Relaxed crystal structures

MgGeBi2 (I-42d), relaxed in r2SCAN+rVV10:
{"group": "I-42d", "cell": {"a": 6.603, "c": 12.442}, "sites": [["Mg", "4a", 0, 0, 0], ["Ge", "4b", 0, 0, 0.5], ["Bi", "8d", 0.2675, 0.25, 0.125]]}

BaAu2Ge (I-42d), relaxed in r2SCAN+rVV10:
{"group": "I-42d", "cell": {"a": 7.826, "c": 7.205}, "sites": [["Ba", "4a", 0, 0, 0], ["Ge", "4b", 0, 0, 0.5], ["Au", "8d", 0.3469, 0.25, 0.125]]}

InGe2As (I-42d), relaxed in r2SCAN:
{"group": "I-42d", "cell": {"a": 5.975, "c": 11.683}, "sites": [["In", "4a", 0, 0, 0], ["As", "4b", 0, 0, 0.5], ["Ge", "8d", 0.2703, 0.25, 0.125]]}

In2GePo (I-42d), relaxed in r2SCAN+rVV10:
{"group": "I-42d", "cell": {"a": 6.456, "c": 12.894}, "sites": [["Po", "4a", 0, 0, 0], ["Ge", "4b", 0, 0, 0.5], ["In", "8d", 0.3027, 0.25, 0.125]]}

CaGeBi2 (I-42d), relaxed in r2SCAN+rVV10:
{"group": "I-42d", "cell": {"a": 7.732, "c": 8.904}, "sites": [["Ca", "4a", 0, 0, 0], ["Ge", "4b", 0, 0, 0.5], ["Bi", "8d", 0.3045, 0.25, 0.125]]}

BaGeAs2 (I-42d), relaxed in r2SCAN:
{"group": "I-42d", "cell": {"a": 7.476, "c": 8.156}, "sites": [["Ba", "4a", 0, 0, 0], ["Ge", "4b", 0, 0, 0.5], ["As", "8d", 0.3415, 0.25, 0.125]]}

BaGeSb2 (I-42d), relaxed in r2SCAN:
{"group": "I-42d", "cell": {"a": 8.078, "c": 8.547}, "sites": [["Ba", "4a", 0, 0, 0], ["Ge", "4b", 0, 0, 0.5], ["Sb", "8d", 0.3368, 0.25, 0.125]]}

PbGeAs2 (I-42d), relaxed in r2SCAN+rVV10:
{"group": "I-42d", "cell": {"a": 7.004, "c": 8.429}, "sites": [["Pb", "4a", 0, 0, 0], ["Ge", "4b", 0, 0, 0.5], ["As", "8d", 0.3148, 0.25, 0.125]]}

BaGeBi2 (I-42d), relaxed in r2SCAN+rVV10:
{"group": "I-42d", "cell": {"a": 8.335, "c": 8.252}, "sites": [["Ba", "4a", 0, 0, 0], ["Ge", "4b", 0, 0, 0.5], ["Bi", "8d", 0.3301, 0.25, 0.125]]}
